Relaxed structures from a DFT study of Al substituting for Co at the coincidence interface of Si-terminated CoSi2(111) with N-terminated WC-type TaN(0001)

They can include metastable forms and reference structures, such as a clean host or a free molecule. Learned potentials proposed many of the starting structures, and made any amorphous part.

A periodic cell (AlCo34N48Si70Ta36), relaxed in r2SCAN with the first 45 atoms held:
189
Lattice="9.3964 3.255 0 -7.5171 6.51 0 -0.7754 0.2275 25.0582" pbc="T T T"
Ta 1.243 6.477 20.294
Ta -1.62 7.061 20.345
Ta -4.402 7.584 20.32
Ta 0.317 9.251 20.282
Ta 0.34 1.654 20.4
Ta -2.516 2.176 20.389
Ta 5.021 3.206 20.403
Ta 2.19 3.766 20.399
Ta -0.641 4.386 20.411
Ta -3.502 4.877 20.402
Ta -6.312 5.417 20.385
Ta 4.037 5.917 20.4
N -1.221 1.073 21.616
N 5.325 4.849 21.649
N 1.466 8.096 21.562
N -2.223 3.815 21.657
N -5.101 4.271 21.656
N -0.349 6.086 21.668
N -5.903 7.038 21.727
N -1.121 8.677 21.718
N 3.455 2.626 21.77
N 0.604 3.313 21.799
N 2.375 5.402 21.755
N -3.159 6.54 21.75
Si 0.085 7.573 22.545
Si -4.241 7.507 22.83
Si 1.646 4.193 22.98
Si -0.588 0.895 23.198
Si -2.207 4.074 23.346
Si 5.314 4.475 23.313
Si 3.679 7.435 23.266
Co -2.213 6.383 23.612
Co -6.064 6.495 23.664
Co 6.92 2.899 23.793
Co 3.489 3.047 23.754
Co 1.75 6.306 23.801
Co -0.223 3.015 23.899
Co -4.011 3.235 24.411
Si -0.274 5.268 24.539
Si -4.089 5.486 24.519
Si 1.522 8.485 24.531
Si -2.158 1.924 24.7
Si 1.625 2.029 24.684
Si 3.479 5.184 24.723
Si -2.314 8.387 24.719
Si -1.387 6.04 0.984
Si -5.215 6.08 0.99
Si 2.338 6.065 1.028
Si 0.403 9.27 1.045
Si 0.467 2.796 1.104
Si 4.2 2.806 1.091
Si 6.058 5.953 1.458
Co -3.297 4.937 1.7
Co 0.455 4.976 1.778
Co 2.317 8.241 1.761
Co -1.414 1.658 1.892
Co 2.343 1.69 1.862
Co 4.153 4.939 1.926
Co -1.468 8.182 1.866
Si 0.472 0.616 2.645
Si -1.398 3.882 2.623
Si -3.327 7.093 2.619
Si 0.45 7.137 2.569
Si 4.167 7.17 2.619
Si 6.069 3.812 2.695
Si 2.283 3.86 2.655
Si -3.31 4.963 4.078
Si 0.443 4.959 4.107
Si 2.332 8.255 4.104
Si -1.455 1.684 4.186
Si 2.304 1.717 4.157
Si 4.171 4.973 4.2
Si -1.457 8.228 4.162
Co 0.466 7.153 4.839
Co -1.439 3.852 4.908
Co -3.35 7.135 4.906
Co 4.215 7.183 4.898
Co 0.437 0.646 4.962
Co 2.29 3.869 4.955
Co 6.039 3.886 4.98
Si -1.424 6.06 5.515
Si 2.327 6.076 5.63
Si -3.336 2.803 5.724
Si 4.172 2.8 5.733
Si -5.225 6.076 5.734
Si 0.428 9.315 5.663
Si 0.432 2.793 5.763
Si 0.48 7.211 7.113
Si -1.439 3.829 7.176
Si 2.308 3.863 7.219
Si -3.39 7.228 7.177
Si 4.176 7.182 7.161
Si 0.413 0.667 7.258
Si 6.045 3.9 7.251
Co -1.433 6.125 7.742
Co 2.368 6.085 7.922
Co 0.415 9.324 7.968
Co -3.367 2.841 8.118
Co 4.147 2.816 8.131
Co -5.249 6.087 8.129
Co 0.42 2.829 8.215
Si -3.26 5.068 8.315
Si 0.427 5.084 8.396
Si 4.146 4.958 8.733
Si -1.467 8.195 8.728
Si -1.489 1.67 8.834
Si 2.244 8.19 8.798
Si 2.31 1.729 8.921
Si -1.553 5.933 10.02
Si 2.148 5.905 10.165
Si 0.338 9.172 10.19
Si 4.203 2.682 10.411
Co -3.518 4.8 10.414
Si 5.98 5.776 10.37
Si -5.454 6.137 10.389
Si 0.418 2.364 10.476
Co 0.234 4.595 10.499
Co -1.441 8.018 11.054
Co -1.531 1.45 11.162
Co 1.976 7.946 11.152
Co 2.463 1.71 11.539
Si -1.726 3.804 11.555
Si -3.289 6.72 11.596
Si 4.149 7.321 11.595
Si 0.153 6.497 11.662
Al 3.883 4.817 11.862
Si 6.129 3.608 12.014
Si 1.507 3.911 12.119
Si -7.473 6.62 12.284
N 2.458 5.217 13.144
N 1.61 8.24 13.149
N -1.271 8.725 13.114
N -1.236 1.047 13.16
N -2.138 3.807 13.241
N 5.311 4.748 13.155
N -6.076 7.092 13.195
N 3.307 2.667 13.251
N -5.026 4.283 13.276
N -0.279 6.016 13.264
N -3.154 6.466 13.275
N 0.611 3.266 13.408
Ta -2.518 2.151 14.519
Ta -3.455 4.847 14.528
Ta 1.28 6.521 14.515
Ta -1.583 7.064 14.516
Ta -4.439 7.573 14.522
Ta 0.284 9.201 14.527
Ta 0.281 1.65 14.615
Ta 4.947 3.192 14.551
Ta -0.639 4.365 14.583
Ta -6.256 5.397 14.557
Ta 4.061 5.904 14.551
Ta 2.18 3.76 14.676
N -1.287 1.081 16.026
N -2.209 3.778 16.016
N -5.024 4.304 16.013
N 5.308 4.855 16.022
N 2.503 5.418 16.044
N -0.316 5.979 16.009
N -3.152 6.491 16.001
N -5.979 7.043 16.038
N 1.557 8.128 16.001
N -1.277 8.667 16.008
N 3.427 2.672 16.056
N 0.6 3.253 16.09
Ta 1.239 6.502 17.435
Ta -1.588 7.041 17.436
Ta 0.294 9.217 17.43
Ta 0.29 1.622 17.485
Ta -2.527 2.165 17.464
Ta 4.997 3.241 17.466
Ta 2.177 3.786 17.501
Ta -0.652 4.338 17.481
Ta -3.466 4.865 17.46
Ta -6.28 5.41 17.454
Ta 4.061 5.951 17.472
Ta -4.405 7.572 17.452
N 1.552 8.129 18.845
N -1.262 1.101 18.886
N 3.441 2.7 18.905
N 0.608 3.265 18.928
N -2.216 3.804 18.92
N -5.043 4.323 18.91
N 5.312 4.861 18.915
N 2.494 5.404 18.894
N -0.341 5.973 18.872
N -3.157 6.489 18.882
N -5.977 7.037 18.899
N -1.268 8.669 18.868

A periodic cell (AlCo34N48Si70Ta36), relaxed in r2SCAN with the first 45 atoms held:
189
Lattice="9.3964 3.255 0 -7.5171 6.51 0 -0.7754 0.2275 25.0582" pbc="T T T"
Ta 1.243 6.477 20.294
Ta -1.62 7.061 20.345
Ta -4.402 7.584 20.32
Ta 0.317 9.251 20.282
Ta 0.34 1.654 20.4
Ta -2.516 2.176 20.389
Ta 5.021 3.206 20.403
Ta 2.19 3.766 20.399
Ta -0.641 4.386 20.411
Ta -3.502 4.877 20.402
Ta -6.312 5.417 20.385
Ta 4.037 5.917 20.4
N -1.221 1.073 21.616
N 5.325 4.849 21.649
N 1.466 8.096 21.562
N -2.223 3.815 21.657
N -5.101 4.271 21.656
N -0.349 6.086 21.668
N -5.903 7.038 21.727
N -1.121 8.677 21.718
N 3.455 2.626 21.77
N 0.604 3.313 21.799
N 2.375 5.402 21.755
N -3.159 6.54 21.75
Si 0.085 7.573 22.545
Si -4.241 7.507 22.83
Si 1.646 4.193 22.98
Si -0.588 0.895 23.198
Si -2.207 4.074 23.346
Si 5.314 4.475 23.313
Si 3.679 7.435 23.266
Co -2.213 6.383 23.612
Co -6.064 6.495 23.664
Co 6.92 2.899 23.793
Co 3.489 3.047 23.754
Co 1.75 6.306 23.801
Co -0.223 3.015 23.899
Co -4.011 3.235 24.411
Si -0.274 5.268 24.539
Si -4.089 5.486 24.519
Si 1.522 8.485 24.531
Si -2.158 1.924 24.7
Si 1.625 2.029 24.684
Si 3.479 5.184 24.723
Si -2.314 8.387 24.719
Si -1.389 6.025 0.983
Si 2.335 6.047 1.03
Si -5.218 6.066 0.988
Si 0.404 9.253 1.045
Si 0.464 2.776 1.105
Si 4.2 2.789 1.091
Si 6.048 5.93 1.454
Co -3.302 4.914 1.695
Co 0.451 4.955 1.777
Co 2.319 8.222 1.756
Co -1.42 1.639 1.889
Co 2.342 1.674 1.862
Co 4.146 4.916 1.934
Co -1.466 8.162 1.865
Si 0.47 0.593 2.633
Si -1.404 3.86 2.62
Si -3.329 7.068 2.612
Si 0.453 7.116 2.571
Si 4.163 7.144 2.625
Si 2.28 3.837 2.666
Si 6.064 3.79 2.693
Si -3.319 4.92 4.077
Si 0.439 4.92 4.106
Si 2.331 8.213 4.097
Si -1.459 1.647 4.179
Si 2.304 1.69 4.159
Si 4.159 4.931 4.211
Si -1.457 8.191 4.159
Co 0.47 7.104 4.84
Co 0.434 0.609 4.937
Co -1.443 3.808 4.908
Co -3.35 7.091 4.894
Co 4.206 7.13 4.911
Co 2.281 3.84 4.976
Co 6.034 3.85 4.978
Si -1.429 6.019 5.498
Si 0.427 9.271 5.633
Si 4.166 2.757 5.731
Si -5.229 6.029 5.709
Si 2.324 6.03 5.68
Si 6.057 6.014 5.736
Si 0.429 2.752 5.766
Si 0.468 7.145 7.11
Si 0.398 0.63 7.222
Si -1.442 3.775 7.179
Si 2.312 3.822 7.245
Si 4.168 7.096 7.179
Si -3.404 7.169 7.163
Si 6.01 3.867 7.255
Co -1.444 6.064 7.72
Co 0.388 9.289 7.911
Co 2.346 6.039 8.024
Co 4.143 2.749 8.11
Co -3.361 2.79 8.146
Co -5.286 6.035 8.078
Co 0.425 2.755 8.227
Si -3.299 5.024 8.312
Si 0.398 5.007 8.436
Si -1.481 8.132 8.705
Si 2.218 8.194 8.69
Si -1.478 1.615 8.819
Si 2.326 1.645 8.931
Si 4.162 4.878 8.867
Si -1.513 5.824 9.957
Si 0.308 9.149 10.119
Si 2.22 5.579 10.244
Si 4.196 2.61 10.414
Co -3.377 4.655 10.414
Si 6.038 5.654 10.369
Si -5.316 5.958 10.358
Si 0.473 2.253 10.498
Co 0.297 4.426 10.532
Co -1.378 7.918 11.018
Co -1.503 1.344 11.179
Al 1.99 7.743 11.334
Co 4.115 4.887 11.381
Co 2.458 1.486 11.491
Si -1.662 3.69 11.589
Si -3.208 6.616 11.581
Si 4.412 7.117 11.645
Si 0.034 6.233 11.688
Si 5.997 3.586 11.97
Si 1.879 3.771 12.192
Si -7.454 6.737 12.312
N 5.301 4.765 13.141
N 1.622 8.312 13.105
N -1.286 8.735 13.101
N -1.227 1.089 13.191
N 3.227 2.702 13.203
N 2.45 5.252 13.212
N -6.031 7.095 13.203
N -2.128 3.794 13.256
N -5.019 4.295 13.286
N -0.327 5.98 13.314
N -3.145 6.464 13.28
N 0.647 3.286 13.386
Ta -2.525 2.153 14.511
Ta 4.932 3.207 14.525
Ta -3.45 4.857 14.542
Ta 4.053 5.902 14.52
Ta 1.281 6.53 14.507
Ta -1.588 7.079 14.524
Ta -4.435 7.585 14.522
Ta 0.282 9.215 14.52
Ta 0.292 1.666 14.618
Ta -0.628 4.355 14.589
Ta -6.248 5.41 14.56
Ta 2.168 3.781 14.701
N -1.285 1.086 16.024
N -2.21 3.783 16.023
N -5.023 4.312 16.013
N 5.299 4.861 16.008
N 2.5 5.436 16.044
N -0.317 5.982 16.01
N -3.15 6.499 16.004
N -5.972 7.05 16.037
N 1.559 8.138 16
N -1.279 8.682 15.998
N 3.428 2.682 16.058
N 0.6 3.257 16.102
Ta 1.237 6.51 17.435
Ta -1.587 7.048 17.436
Ta 0.294 9.222 17.426
Ta 0.29 1.625 17.489
Ta -2.529 2.168 17.461
Ta 4.996 3.248 17.46
Ta 2.178 3.792 17.508
Ta -0.654 4.342 17.485
Ta -3.466 4.869 17.462
Ta -6.279 5.415 17.454
Ta 4.061 5.957 17.467
Ta -4.403 7.578 17.453
N 1.551 8.133 18.845
N -1.263 1.102 18.885
N 3.443 2.703 18.905
N 0.607 3.267 18.931
N -2.217 3.805 18.921
N -5.043 4.326 18.91
N 5.311 4.864 18.913
N 2.494 5.409 18.894
N -0.341 5.976 18.873
N -3.156 6.493 18.882
N -5.977 7.04 18.899
N -1.268 8.673 18.866

A periodic cell (AlCo34N48Si70Ta36), relaxed in r2SCAN with the first 45 atoms held:
189
Lattice="9.3964 3.255 0 -7.5171 6.51 0 -0.7754 0.2275 25.0582" pbc="T T T"
Ta 1.243 6.477 20.294
Ta -1.62 7.061 20.345
Ta -4.402 7.584 20.32
Ta 0.317 9.251 20.282
Ta 0.34 1.654 20.4
Ta -2.516 2.176 20.389
Ta 5.021 3.206 20.403
Ta 2.19 3.766 20.399
Ta -0.641 4.386 20.411
Ta -3.502 4.877 20.402
Ta -6.312 5.417 20.385
Ta 4.037 5.917 20.4
N -1.221 1.073 21.616
N 5.325 4.849 21.649
N 1.466 8.096 21.562
N -2.223 3.815 21.657
N -5.101 4.271 21.656
N -0.349 6.086 21.668
N -5.903 7.038 21.727
N -1.121 8.677 21.718
N 3.455 2.626 21.77
N 0.604 3.313 21.799
N 2.375 5.402 21.755
N -3.159 6.54 21.75
Si 0.085 7.573 22.545
Si -4.241 7.507 22.83
Si 1.646 4.193 22.98
Si -0.588 0.895 23.198
Si -2.207 4.074 23.346
Si 5.314 4.475 23.313
Si 3.679 7.435 23.266
Co -2.213 6.383 23.612
Co -6.064 6.495 23.664
Co 6.92 2.899 23.793
Co 3.489 3.047 23.754
Co 1.75 6.306 23.801
Co -0.223 3.015 23.899
Co -4.011 3.235 24.411
Si -0.274 5.268 24.539
Si -4.089 5.486 24.519
Si 1.522 8.485 24.531
Si -2.158 1.924 24.7
Si 1.625 2.029 24.684
Si 3.479 5.184 24.723
Si -2.314 8.387 24.719
Si -5.225 6.022 0.989
Si -1.394 5.984 0.98
Si 2.335 5.997 1.03
Si 0.404 9.206 1.047
Si 0.468 2.726 1.109
Si 4.202 2.744 1.093
Si 6.056 5.865 1.446
Co -3.313 4.855 1.681
Co 0.448 4.908 1.774
Co 2.313 8.16 1.76
Co -1.407 1.584 1.891
Co 2.347 1.621 1.862
Co 4.149 4.864 1.929
Co -1.469 8.102 1.869
Si 0.477 0.524 2.63
Si -1.407 3.808 2.595
Si 2.279 3.782 2.643
Si -3.33 6.994 2.625
Si 0.444 7.053 2.593
Si 4.16 7.077 2.63
Si 6.07 3.724 2.68
Si -3.334 4.82 4.077
Si 0.433 4.835 4.108
Si 2.313 8.086 4.104
Si -1.444 1.534 4.184
Si 2.312 1.567 4.161
Si 4.169 4.821 4.206
Si -1.464 8.06 4.164
Co 0.449 0.454 4.926
Co -1.452 3.728 4.865
Co 2.29 3.738 4.933
Co 6.044 3.716 4.942
Co -3.35 6.96 4.915
Co 0.45 6.996 4.882
Co 4.18 7.009 4.928
Si -1.436 5.897 5.608
Si 0.43 2.627 5.663
Si 4.16 2.627 5.705
Si 2.298 5.902 5.707
Si 6.064 5.896 5.659
Si 0.426 9.147 5.67
Si -5.211 5.886 5.752
Si -1.399 3.66 7.132
Si 0.444 0.388 7.201
Si 2.285 3.693 7.207
Si 6.01 3.653 7.206
Si 4.126 6.914 7.219
Si -3.338 6.967 7.185
Si 0.44 6.977 7.171
Co -1.401 5.864 7.894
Co 0.448 2.548 7.975
Co 6.076 5.808 7.969
Co 0.407 9.125 7.97
Co 4.136 2.589 8.05
Co 2.247 5.834 8.055
Co -5.208 5.83 8.162
Si -3.255 4.734 8.363
Si -1.447 1.504 8.659
Si -1.489 8.037 8.719
Si 2.321 1.502 8.795
Si 0.377 4.708 8.789
Si 4.136 4.757 8.758
Si 2.215 7.987 8.799
Si -1.556 5.888 10.122
Si 0.556 2.491 10.171
Si 5.868 5.955 10.215
Si 0.252 9.178 10.196
Si 4.023 2.629 10.357
Co -3.684 4.987 10.438
Si 2.106 5.779 10.357
Si -5.641 5.997 10.383
Co 4.081 4.871 11.025
Co -1.522 8.026 11.027
Co 1.932 7.973 11.12
Co 0.154 4.418 11.152
Al -1.493 1.72 11.33
Co 2.18 1.476 11.448
Si -2.088 4.075 11.614
Si -3.388 6.835 11.606
Si 4.076 7.147 11.611
Si 0.146 6.665 11.688
Si 5.748 3.587 11.956
Si 2.223 3.956 12.212
Si -7.392 6.509 12.339
N -1.128 1.07 13.066
N -1.31 8.772 13.114
N 3.278 2.813 13.243
N 0.689 3.416 13.241
N 5.327 4.795 13.19
N -6.006 7.108 13.175
N 1.602 8.219 13.172
N -2.196 3.837 13.286
N -5.04 4.299 13.271
N 2.48 5.365 13.33
N -0.264 6.08 13.252
N -3.167 6.533 13.275
Ta -2.51 2.176 14.515
Ta -0.624 4.391 14.539
Ta -3.472 4.896 14.547
Ta 4.073 5.942 14.545
Ta -1.593 7.094 14.507
Ta -4.442 7.625 14.528
Ta 0.282 9.248 14.51
Ta 0.304 1.715 14.551
Ta 4.954 3.239 14.557
Ta -6.246 5.43 14.572
Ta 1.281 6.552 14.551
Ta 2.165 3.824 14.709
N -1.267 1.111 16.005
N -2.21 3.807 16.011
N -5.023 4.335 16.027
N 5.318 4.881 16.023
N -0.321 5.996 16.007
N -3.156 6.526 16.002
N -5.974 7.082 16.026
N 1.558 8.167 16.011
N -1.27 8.693 15.996
N 3.427 2.707 16.069
N 0.589 3.283 16.07
N 2.506 5.451 16.075
Ta 1.237 6.525 17.445
Ta -1.586 7.061 17.433
Ta 0.299 9.241 17.424
Ta 0.291 1.644 17.47
Ta -2.521 2.184 17.459
Ta 5.001 3.261 17.468
Ta 2.176 3.806 17.51
Ta -0.655 4.357 17.47
Ta -3.464 4.886 17.463
Ta -6.278 5.435 17.456
Ta 4.065 5.971 17.478
Ta -4.404 7.596 17.453
N 1.551 8.145 18.846
N -1.258 1.111 18.881
N 3.443 2.711 18.907
N 0.605 3.274 18.924
N -2.214 3.814 18.918
N -5.043 4.336 18.912
N 5.315 4.872 18.916
N 2.495 5.416 18.897
N -0.343 5.983 18.87
N -3.156 6.502 18.881
N -5.979 7.053 18.896
N -1.266 8.681 18.866

A periodic cell (Co35N48Si70Ta36), relaxed in r2SCAN with the first 45 atoms held:
189
Lattice="9.3964 3.255 0 -7.5171 6.51 0 -0.7754 0.2275 25.0582" pbc="T T T"
Ta 1.243 6.477 20.294
Ta -1.62 7.061 20.345
Ta -4.402 7.584 20.32
Ta 0.317 9.251 20.282
Ta 0.34 1.654 20.4
Ta -2.516 2.176 20.389
Ta 5.021 3.206 20.403
Ta 2.19 3.766 20.399
Ta -0.641 4.386 20.411
Ta -3.502 4.877 20.402
Ta -6.312 5.417 20.385
Ta 4.037 5.917 20.4
N -1.221 1.073 21.616
N 5.325 4.849 21.649
N 1.466 8.096 21.562
N -2.223 3.815 21.657
N -5.101 4.271 21.656
N -0.349 6.086 21.668
N -5.903 7.038 21.727
N -1.121 8.677 21.718
N 3.455 2.626 21.77
N 0.604 3.313 21.799
N 2.375 5.402 21.755
N -3.159 6.54 21.75
Si 0.085 7.573 22.545
Si -4.241 7.507 22.83
Si 1.646 4.193 22.98
Si -0.588 0.895 23.198
Si -2.207 4.074 23.346
Si 5.314 4.475 23.313
Si 3.679 7.435 23.266
Co -2.213 6.383 23.612
Co -6.064 6.495 23.664
Co 6.92 2.899 23.793
Co 3.489 3.047 23.754
Co 1.75 6.306 23.801
Co -0.223 3.015 23.899
Co -4.011 3.235 24.411
Si -0.274 5.268 24.539
Si -4.089 5.486 24.519
Si 1.522 8.485 24.531
Si -2.158 1.924 24.7
Si 1.625 2.029 24.684
Si 3.479 5.184 24.723
Si -2.314 8.387 24.719
Si -5.22 6.02 0.994
Si -1.389 5.983 0.986
Si 2.338 5.993 1.036
Si 0.406 9.203 1.05
Si 0.472 2.722 1.114
Si 4.206 2.741 1.097
Si 6.063 5.86 1.45
Co -3.306 4.852 1.688
Co 0.452 4.904 1.785
Co 2.316 8.159 1.765
Co -1.401 1.578 1.904
Co 2.353 1.617 1.873
Co 4.152 4.859 1.94
Co -1.465 8.101 1.878
Si 0.483 0.52 2.649
Si -1.401 3.801 2.616
Si -3.323 6.99 2.644
Si 0.448 7.05 2.61
Si 4.166 7.076 2.635
Si 6.074 3.721 2.698
Si 2.283 3.775 2.664
Si -3.321 4.812 4.094
Si 0.442 4.823 4.127
Si 2.316 8.081 4.115
Si -1.434 1.527 4.205
Si 2.324 1.557 4.18
Si 4.176 4.809 4.223
Si -1.452 8.053 4.182
Co -1.437 3.717 4.895
Co -3.331 6.952 4.939
Co 0.459 6.982 4.902
Co 4.184 7.006 4.929
Co 0.459 0.446 4.95
Co 2.297 3.724 4.96
Co 6.055 3.71 4.97
Si 0.438 2.612 5.709
Si 4.171 2.619 5.74
Si -1.423 5.886 5.653
Si 2.311 5.89 5.728
Si 6.068 5.894 5.674
Si 0.437 9.136 5.694
Si -5.199 5.882 5.773
Si 0.451 0.383 7.237
Si -1.39 3.624 7.178
Si 6.04 3.641 7.248
Si 2.293 3.66 7.247
Si 4.132 6.913 7.228
Si -3.32 6.965 7.22
Si 0.457 6.952 7.2
Co -1.382 5.84 7.949
Co 0.451 2.52 8.037
Co 6.049 5.814 7.975
Co 0.432 9.099 7.99
Co 4.152 2.586 8.09
Co 2.273 5.812 8.071
Co -5.191 5.831 8.167
Si -3.243 4.732 8.386
Si -1.473 1.487 8.788
Si 0.419 4.674 8.83
Si 4.153 4.753 8.837
Si -1.466 8.01 8.767
Si 2.252 7.976 8.834
Si 2.326 1.505 8.905
Si -1.481 5.793 10.203
Si 6.036 5.758 10.236
Si 0.328 9.134 10.22
Si 0.426 2.381 10.271
Si 4.115 2.62 10.399
Si 2.203 5.746 10.363
Si -5.515 5.945 10.414
Co -3.546 4.815 10.493
Co -1.471 8.008 11.058
Co -1.49 1.46 11.15
Co 0.287 4.396 11.181
Co 4.182 4.858 11.159
Co 2.022 7.915 11.153
Co 2.287 1.48 11.47
Si -1.857 3.749 11.61
Si -3.328 6.758 11.587
Si 4.151 7.096 11.635
Si 0.214 6.662 11.707
Si 6.022 3.672 11.963
Si 2.269 3.933 12.216
Si -7.463 6.62 12.237
N -1.2 1.099 13.123
N -6.055 7.125 13.145
N 1.599 8.269 13.142
N -1.285 8.783 13.098
N 3.264 2.782 13.234
N 0.68 3.414 13.246
N 5.294 4.796 13.152
N -2.186 3.837 13.279
N -5.031 4.303 13.278
N 2.479 5.35 13.34
N -0.249 6.077 13.256
N -3.167 6.523 13.268
Ta 0.292 1.718 14.542
Ta -2.517 2.177 14.504
Ta 4.946 3.236 14.535
Ta -0.627 4.396 14.533
Ta -3.466 4.895 14.536
Ta -6.252 5.444 14.544
Ta 4.071 5.941 14.548
Ta 1.29 6.564 14.541
Ta -1.591 7.099 14.494
Ta -4.447 7.621 14.514
Ta 0.286 9.251 14.503
Ta 2.162 3.82 14.71
N -1.274 1.114 16.002
N -2.209 3.809 16.007
N -5.025 4.34 16.018
N 5.311 4.879 16.016
N -0.319 6.001 16
N -3.154 6.527 15.992
N -5.977 7.083 16.015
N 1.561 8.17 16.003
N -1.274 8.695 15.99
N 3.427 2.706 16.061
N 0.586 3.286 16.07
N 2.503 5.452 16.071
Ta -6.279 5.436 17.448
Ta 1.236 6.528 17.441
Ta -1.588 7.063 17.427
Ta -4.404 7.596 17.446
Ta 0.297 9.243 17.42
Ta 0.29 1.645 17.465
Ta -2.524 2.185 17.454
Ta 4.999 3.262 17.46
Ta 2.175 3.806 17.508
Ta -0.656 4.359 17.467
Ta -3.465 4.887 17.457
Ta 4.064 5.973 17.475
N 1.552 8.146 18.843
N -1.259 1.112 18.879
N 3.442 2.71 18.904
N 0.604 3.274 18.923
N -2.215 3.815 18.916
N -5.043 4.338 18.909
N 5.314 4.872 18.913
N 2.495 5.417 18.895
N -0.343 5.984 18.868
N -3.156 6.503 18.878
N -5.979 7.053 18.892
N -1.267 8.681 18.863

A periodic cell (AlCo34N48Si70Ta36), relaxed in r2SCAN with the first 45 atoms held:
189
Lattice="9.3964 3.255 0 -7.5171 6.51 0 -0.7754 0.2275 25.0582" pbc="T T T"
Ta 1.243 6.477 20.294
Ta -1.62 7.061 20.345
Ta -4.402 7.584 20.32
Ta 0.317 9.251 20.282
Ta 0.34 1.654 20.4
Ta -2.516 2.176 20.389
Ta 5.021 3.206 20.403
Ta 2.19 3.766 20.399
Ta -0.641 4.386 20.411
Ta -3.502 4.877 20.402
Ta -6.312 5.417 20.385
Ta 4.037 5.917 20.4
N -1.221 1.073 21.616
N 5.325 4.849 21.649
N 1.466 8.096 21.562
N -2.223 3.815 21.657
N -5.101 4.271 21.656
N -0.349 6.086 21.668
N -5.903 7.038 21.727
N -1.121 8.677 21.718
N 3.455 2.626 21.77
N 0.604 3.313 21.799
N 2.375 5.402 21.755
N -3.159 6.54 21.75
Si 0.085 7.573 22.545
Si -4.241 7.507 22.83
Si 1.646 4.193 22.98
Si -0.588 0.895 23.198
Si -2.207 4.074 23.346
Si 5.314 4.475 23.313
Si 3.679 7.435 23.266
Co -2.213 6.383 23.612
Co -6.064 6.495 23.664
Co 6.92 2.899 23.793
Co 3.489 3.047 23.754
Co 1.75 6.306 23.801
Co -0.223 3.015 23.899
Co -4.011 3.235 24.411
Si -0.274 5.268 24.539
Si -4.089 5.486 24.519
Si 1.522 8.485 24.531
Si -2.158 1.924 24.7
Si 1.625 2.029 24.684
Si 3.479 5.184 24.723
Si -2.314 8.387 24.719
Si -5.252 5.994 0.989
Si -1.414 5.963 0.983
Si 2.303 5.967 1.034
Si 0.445 2.699 1.114
Si 4.178 2.714 1.097
Si 0.372 9.183 1.051
Si 6.012 5.827 1.44
Co -3.337 4.82 1.67
Co 0.415 4.877 1.79
Co 2.272 8.133 1.762
Co -1.442 1.56 1.897
Co 2.317 1.583 1.869
Co 4.106 4.824 1.934
Co -1.502 8.072 1.88
Si 0.433 0.489 2.639
Si -1.448 3.77 2.616
Si -3.363 6.949 2.635
Si 0.4 7.016 2.624
Si 4.119 7.049 2.594
Si 2.236 3.737 2.668
Si 6.03 3.689 2.691
Si -3.393 4.747 4.066
Si 0.356 4.764 4.131
Si 2.232 8.016 4.11
Si -1.512 1.474 4.197
Si 2.25 1.498 4.172
Si 4.09 4.724 4.209
Si -1.527 7.988 4.183
Co 0.373 0.386 4.938
Co -1.532 3.661 4.906
Co -3.41 6.865 4.926
Co 0.369 6.91 4.935
Co 4.108 6.919 4.865
Co 2.206 3.66 4.964
Co 5.972 3.654 4.959
Si 4.089 2.531 5.694
Si 0.335 2.552 5.7
Si -5.294 5.803 5.719
Si -1.519 5.811 5.7
Si 2.216 5.815 5.726
Si 5.99 5.821 5.693
Si 0.348 9.076 5.681
Si 4.066 6.834 7.077
Si 0.325 0.318 7.218
Si -1.539 3.557 7.189
Si 2.168 3.576 7.235
Si 5.918 3.586 7.222
Si -3.443 6.806 7.203
Si 0.32 6.848 7.229
Co 4.025 2.404 8.005
Co 0.315 2.464 8.024
Co -1.526 5.731 8.037
Co 0.254 9.042 7.974
Co -5.331 5.659 8.097
Co 2.223 5.76 8.121
Co 5.906 5.787 8.058
Si -3.359 4.696 8.616
Si 4.059 4.477 8.663
Si 2.019 7.986 8.744
Si -1.566 1.395 8.788
Si 2.169 1.368 8.829
Si 0.297 4.596 8.813
Si -1.589 7.923 8.762
Al 3.99 6.758 9.639
Si 0.321 2.366 10.284
Si 3.993 2.453 10.339
Si 6.058 5.521 10.309
Si -1.61 5.71 10.289
Si 0.229 9.019 10.258
Si 1.929 5.485 10.435
Si -5.516 5.814 10.354
Co 4.052 4.693 10.91
Co -1.596 7.918 11.041
Co 2.078 7.818 11.058
Co -1.51 1.307 11.194
Co 2.132 1.288 11.2
Co 0.12 4.409 11.221
Si -1.949 3.64 11.59
Si -3.446 6.672 11.581
Si 0.174 6.724 11.678
Si 2.213 3.412 12.024
Si 5.89 3.632 11.986
Si 3.529 6.522 12.18
Si -7.42 6.577 12.218
N -1.167 1.083 13.135
N -6.021 7.127 13.141
N 1.639 8.271 13.12
N -1.296 8.786 13.127
N 0.742 3.406 13.166
N 5.346 4.812 13.249
N -0.223 6.096 13.229
N 3.368 2.838 13.293
N -2.191 3.824 13.258
N -5.015 4.289 13.278
N 2.591 5.548 13.328
N -3.183 6.52 13.252
Ta 0.321 1.726 14.523
Ta -2.478 2.187 14.517
Ta -0.591 4.411 14.497
Ta -3.447 4.894 14.53
Ta -1.584 7.104 14.485
Ta -4.426 7.64 14.51
Ta 0.307 9.254 14.501
Ta 4.971 3.255 14.58
Ta 2.2 3.898 14.632
Ta -6.226 5.46 14.552
Ta 1.286 6.589 14.561
Ta 4.137 5.963 14.662
N -1.246 1.12 16.001
N 0.62 3.308 16.033
N -2.185 3.822 16.001
N -5.003 4.363 16.048
N -0.314 6.005 15.99
N -3.143 6.537 15.988
N -5.958 7.097 16.012
N 1.576 8.184 16.014
N -1.257 8.697 16
N 3.427 2.736 16.053
N 5.35 4.881 16.065
N 2.519 5.472 16.081
Ta 1.245 6.536 17.445
Ta -1.577 7.068 17.426
Ta -4.394 7.609 17.442
Ta 0.31 9.25 17.423
Ta 0.307 1.658 17.455
Ta -2.502 2.194 17.464
Ta 5.009 3.266 17.475
Ta 2.185 3.817 17.49
Ta -0.639 4.366 17.454
Ta -3.449 4.898 17.461
Ta -6.267 5.449 17.456
Ta 4.078 5.981 17.504
N 1.559 8.151 18.847
N -1.246 1.116 18.88
N 3.444 2.717 18.903
N 0.614 3.28 18.916
N -2.204 3.821 18.916
N -5.036 4.347 18.917
N 5.325 4.875 18.922
N 2.497 5.419 18.898
N -0.338 5.986 18.866
N -3.151 6.509 18.877
N -5.972 7.062 18.892
N -1.26 8.683 18.865
